Relaxed structures: R-3m Ba3As2O8(0001) on R-3c Al2O3(0001)

3 cells of Ba3As2O8(0001) on 4 of Al2O3(0001), with [10-10] along [1-210]; the film is strained by −4.7% and −4.7% in the plane and +3.6% along its normal. The learned potential PET-MAD placed the film on the substrate, for up to three pairs of terminations. DFT then relaxed up to 6 Å on each side of the interface, with the rest of the substrate held and the rest of the film rigid, and the same atoms of each slab alone.

The interface (64 Al, 18 As, 27 Ba and 168 O atoms), relaxed in r2SCAN+rVV10:
277
Lattice="9.4981 0 0 -4.7491 8.2256 0 0 0 51.2" pbc="T T F"
Al 0.001 2.742 6.736
Al 4.75 2.742 6.736
Al -2.374 6.855 6.736
Al 2.375 6.855 6.736
O 3.249 0.062 6.929
O 7.998 0.062 6.929
O 0.804 1.268 6.929
O 5.553 1.268 6.929
O 3.071 2.781 6.928
O 7.82 2.781 6.928
O 0.875 4.175 6.929
O 5.624 4.175 6.929
O -1.571 5.381 6.929
O 3.178 5.381 6.929
O 0.697 6.894 6.928
O 5.446 6.894 6.928
Al 2.375 1.37 7.811
Al 7.124 1.37 7.811
Al 0 5.483 7.811
Al 4.749 5.483 7.811
Al 0 0 8.075
Al 4.749 0 8.075
Al -2.374 4.112 8.075
Al 2.375 4.112 8.075
O 1.637 0.089 9.075
O 6.386 0.089 9.075
O 3.853 1.371 9.076
O 8.602 1.371 9.076
O 1.634 2.649 9.075
O 6.383 2.649 9.075
O -0.737 4.202 9.075
O 4.012 4.202 9.075
O 1.478 5.484 9.076
O 6.227 5.484 9.076
O -0.74 6.762 9.075
O 4.009 6.762 9.075
Al 0 2.741 9.95
Al 4.749 2.741 9.95
Al -2.375 6.854 9.95
Al 2.375 6.854 9.95
Al 2.374 1.371 10.407
Al 7.123 1.371 10.407
Al 0 5.484 10.407
Al 4.749 5.484 10.407
O 0.727 1.482 11.253
O 5.476 1.482 11.253
O -1.454 2.742 11.253
O 3.295 2.742 11.253
O 0.727 4.001 11.253
O 5.476 4.001 11.253
O -1.647 5.595 11.253
O 3.102 5.595 11.253
O -3.829 6.855 11.253
O 0.92 6.855 11.253
O -1.647 8.114 11.253
O 3.102 8.114 11.253
Al 0 0 12.091
Al 4.749 0 12.091
Al -2.375 4.113 12.091
Al 2.375 4.113 12.091
Al 0 2.742 12.573
Al 4.749 2.742 12.573
Al -2.375 6.855 12.573
Al 2.374 6.855 12.573
O 1.454 0 13.411
O 6.203 0 13.411
O -0.727 1.26 13.411
O 4.022 1.26 13.411
O 1.647 2.853 13.411
O 6.396 2.853 13.411
O -0.92 4.113 13.411
O 3.829 4.113 13.411
O -3.102 5.372 13.411
O 1.647 5.372 13.411
O -0.727 6.966 13.411
O 4.022 6.966 13.411
Al 2.374 1.371 14.249
Al 7.124 1.371 14.249
Al 0 5.484 14.249
Al 4.749 5.484 14.249
Al 0 0 14.732
Al 4.749 0 14.732
Al -2.375 4.113 14.732
Al 2.375 4.113 14.732
O 3.102 0.111 15.57
O 7.851 0.111 15.57
O 0.92 1.371 15.57
O 5.669 1.371 15.57
O 3.102 2.631 15.57
O 7.851 2.631 15.57
O 0.727 4.224 15.57
O 5.476 4.224 15.57
O -1.454 5.484 15.57
O 3.295 5.484 15.57
O 0.727 6.743 15.57
O 5.476 6.743 15.57
Al 0 2.742 16.408
Al 4.749 2.742 16.408
Al -2.375 6.855 16.408
Al 2.374 6.855 16.408
Al 2.374 1.371 16.891
Al 7.124 1.371 16.891
Al 0 5.484 16.891
Al 4.749 5.484 16.891
O -0.727 1.482 17.729
O 4.022 1.482 17.729
O 1.454 2.742 17.729
O 6.203 2.742 17.729
O -0.727 4.001 17.729
O 4.022 4.001 17.729
O -3.102 5.595 17.729
O 1.647 5.595 17.729
O -0.92 6.855 17.729
O 3.829 6.855 17.729
O -3.102 8.114 17.729
O 1.647 8.114 17.729
Al 4.736 0.032 18.597
Al -2.375 4.113 18.563
Al 2.354 4.085 18.597
Al -4.715 8.222 18.597
Al 2.374 6.855 18.873
Al -0.014 2.739 19.073
Al 4.753 2.756 19.073
Al -2.365 6.844 19.073
O 3.304 0.011 19.905
O 0.732 1.246 19.905
O 5.478 1.281 19.917
O 7.832 2.825 19.906
O 3.087 2.856 19.905
O 0.901 4.104 19.917
O 5.654 4.143 19.906
O -1.614 5.37 19.906
O -4.004 6.954 19.917
O 3.082 5.489 19.953
O 0.837 6.925 19.953
O 3.203 8.151 19.953
Al 2.374 1.371 20.888
Al 7.106 1.411 20.981
Al -0.026 5.448 20.981
Al 4.792 5.479 20.981
Al -2.375 4.113 21.134
Al 0.041 0.002 21.237
Al 4.726 0.035 21.237
Al 2.355 4.076 21.237
Al 2.374 6.855 21.28
O 6.351 0.049 22.01
O 8.643 1.334 22.034
O 3.957 4.186 22.034
O 1.531 5.476 22.01
O -0.728 6.819 22.035
O 3.99 6.814 22.01
O 1.62 0.078 22.1
O 3.871 1.365 22.1
O 1.631 2.671 22.1
O 6.398 2.745 22.107
O -0.827 4.169 22.107
O 6.301 5.426 22.107
Al -0.026 2.722 22.635
Al 4.744 2.774 22.635
Al -2.345 6.843 22.635
Ba 2.374 6.855 24.282
Ba 2.374 1.371 24.408
Ba -2.375 4.113 24.448
O -0.064 2.638 24.488
O 4.69 2.849 24.488
O -2.253 6.852 24.488
O 4.74 0.022 25.009
O 7.104 1.395 25.039
O 2.359 4.096 25.009
O -0.012 5.457 25.04
O 4.778 5.489 25.04
O -4.727 8.222 25.009
As 8.705 1.367 25.469
As 3.953 4.116 25.469
As -0.788 6.857 25.47
O 2.373 6.855 27.021
O 2.373 1.371 27.065
Ba 5.506 1.404 27.109
O -0.603 1.666 27.122
O 4.117 3.801 27.122
Ba 0.78 4.068 27.109
O 7.122 4.113 27.066
Ba -3.914 6.869 27.11
O -1.143 6.872 27.122
As 2.373 1.372 28.742
As 7.122 4.114 28.743
As 2.373 6.855 28.697
O 1.589 5.49 29.301
O 3.948 6.859 29.301
O 1.583 8.218 29.3
O 1.579 0.018 29.358
O 3.943 1.361 29.358
O 1.598 2.736 29.358
O 6.351 2.745 29.354
O -0.805 4.13 29.353
O 6.323 5.466 29.353
Ba -0.793 1.372 29.915
Ba 3.957 4.114 29.915
Ba -0.793 6.856 29.915
Ba 5.537 1.371 31.615
Ba 0.788 4.113 31.615
Ba 5.537 6.855 31.615
O 7.843 0.012 32.221
O 3.207 0.055 32.222
O 0.815 1.307 32.221
O -1.542 2.797 32.222
O 3.094 2.753 32.221
O 5.564 4.049 32.221
O -1.655 5.495 32.221
O 3.207 5.539 32.222
O 0.815 6.791 32.221
As 2.373 1.371 32.856
As 7.122 4.113 32.856
As 2.372 6.855 32.856
O 5.537 1.373 34.302
O 0.788 4.115 34.302
O 5.537 6.857 34.302
Ba 8.705 1.37 34.426
Ba 3.956 4.112 34.426
Ba -0.793 6.854 34.426
O 2.372 1.371 34.551
O 7.121 4.113 34.551
O 2.372 6.855 34.551
As 5.538 1.373 35.996
As 0.789 4.115 35.996
As 5.538 6.857 35.996
O 7.096 1.436 36.631
O 0.066 2.733 36.629
O 4.704 2.689 36.633
O 2.347 4.178 36.631
O -0.045 5.431 36.633
O 4.815 5.475 36.629
O -2.403 6.92 36.631
O 0.066 8.216 36.629
O 4.704 8.173 36.633
Ba 2.373 1.372 37.238
Ba -2.376 4.114 37.238
Ba 2.373 6.856 37.238
Ba 8.704 1.371 38.937
Ba 3.954 4.113 38.937
Ba -0.795 6.855 38.937
O 1.511 0.012 39.543
O 6.373 0.055 39.544
O 3.981 1.307 39.543
O 1.624 2.797 39.544
O 6.26 2.753 39.543
O -0.768 4.049 39.543
O -3.125 5.539 39.544
O 1.511 5.495 39.543
O 3.981 6.791 39.543
As 5.539 1.372 40.165
As 0.789 4.114 40.165
As 5.539 6.856 40.165
O 8.702 1.377 41.594
O 3.953 4.119 41.594
O -0.796 6.86 41.594
Ba 2.372 1.371 41.759
Ba 7.121 4.113 41.759
Ba 2.372 6.854 41.759
O 5.538 1.372 41.855
O 0.788 4.114 41.855
O 5.537 6.856 41.855
As 8.703 1.372 43.29
As 3.954 4.114 43.29
As -0.795 6.856 43.29
O 7.921 0.019 43.918
O 0.768 1.368 43.919
O -1.575 2.726 43.921
O 3.172 2.761 43.918
O 5.517 4.11 43.919
O -1.577 5.503 43.918
O 3.175 5.468 43.921
O 0.768 6.852 43.919
O -1.575 8.21 43.921
Ba 5.539 1.372 44.431
Ba 0.79 4.114 44.431
Ba 5.539 6.856 44.431

The strained slab of R-3m Ba3As2O8(0001) alone (18 As, 27 Ba and 72 O atoms), relaxed in r2SCAN+rVV10:
117
Lattice="9.4981 0 0 -4.7491 8.2256 0 0 0 33.6" pbc="T T F"
Ba 2.373 1.371 6.822
Ba 7.122 4.113 6.821
Ba 2.373 6.855 6.822
O -0.011 0.019 7.292
O 7.142 1.37 7.294
O -0.013 2.725 7.294
O 4.738 2.76 7.292
O 2.393 4.112 7.294
O -0.011 5.502 7.292
O 4.736 5.467 7.294
O -2.356 6.854 7.293
O -0.013 8.209 7.294
As 8.705 1.371 7.923
As 3.955 4.113 7.923
As -0.794 6.855 7.923
O 2.373 1.37 9.385
O 7.122 4.111 9.385
O 2.372 6.853 9.385
Ba 5.538 1.373 9.466
Ba 0.789 4.114 9.466
Ba 5.539 6.856 9.466
O 8.705 1.37 9.616
O 3.956 4.111 9.616
O -0.794 6.853 9.616
As 2.372 1.371 11.076
As 7.121 4.113 11.076
As 2.372 6.855 11.076
O 1.589 0.011 11.681
O 3.943 1.374 11.68
O 1.585 2.731 11.679
O 6.338 2.752 11.681
O -0.807 4.116 11.68
O 1.589 5.494 11.681
O 6.334 5.473 11.679
O 3.943 6.858 11.68
O 1.585 8.215 11.679
Ba 8.704 1.372 12.284
Ba 3.955 4.114 12.284
Ba -0.794 6.856 12.284
Ba 5.536 1.371 13.984
Ba 0.787 4.113 13.984
Ba 5.536 6.855 13.984
O 7.842 0.012 14.59
O 3.206 0.055 14.591
O 0.814 1.307 14.59
O -1.543 2.797 14.591
O 3.092 2.754 14.59
O 5.563 4.049 14.59
O -1.657 5.495 14.59
O 3.206 5.539 14.591
O 0.814 6.791 14.59
As 2.371 1.372 15.226
As 7.12 4.114 15.226
As 2.371 6.855 15.226
O 5.536 1.373 16.671
O 0.787 4.115 16.671
O 5.536 6.857 16.671
Ba 8.704 1.371 16.796
Ba 3.955 4.112 16.796
Ba -0.794 6.854 16.796
O 2.37 1.372 16.92
O 7.119 4.114 16.92
O 2.37 6.855 16.92
As 5.537 1.373 18.365
As 0.788 4.115 18.365
As 5.537 6.857 18.365
O 7.094 1.436 19
O 0.064 2.733 18.998
O 4.703 2.689 19.002
O 2.345 4.178 19
O -0.047 5.431 19.002
O 4.814 5.475 18.998
O -2.404 6.92 19
O 0.064 8.217 18.998
O 4.703 8.173 19.002
Ba 2.372 1.372 19.607
Ba 7.121 4.114 19.607
Ba 2.372 6.856 19.607
Ba 8.702 1.371 21.306
Ba 3.953 4.113 21.306
Ba -0.796 6.855 21.306
O 1.51 0.012 21.912
O 6.372 0.055 21.913
O 3.98 1.307 21.912
O 1.623 2.797 21.913
O 6.259 2.754 21.912
O -0.769 4.049 21.912
O -3.126 5.539 21.913
O 1.51 5.495 21.912
O 3.98 6.791 21.912
As 5.537 1.372 22.534
As 0.788 4.114 22.534
As 5.537 6.856 22.534
O 8.7 1.377 23.963
O 3.951 4.119 23.963
O -0.798 6.86 23.963
Ba 2.371 1.371 24.128
Ba 7.12 4.113 24.128
Ba 2.371 6.855 24.128
O 5.536 1.373 24.224
O 0.787 4.114 24.224
O 5.536 6.856 24.224
As 8.702 1.373 25.659
As 3.953 4.114 25.659
As -0.796 6.856 25.659
O 7.92 0.019 26.287
O 0.767 1.368 26.288
O 7.922 2.726 26.29
O 3.171 2.761 26.287
O 5.516 4.11 26.288
O -1.579 5.503 26.287
O 3.173 5.468 26.29
O 0.767 6.852 26.288
O -1.576 8.21 26.29
Ba 5.537 1.372 26.8
Ba 0.788 4.114 26.8
Ba 5.537 6.856 26.8
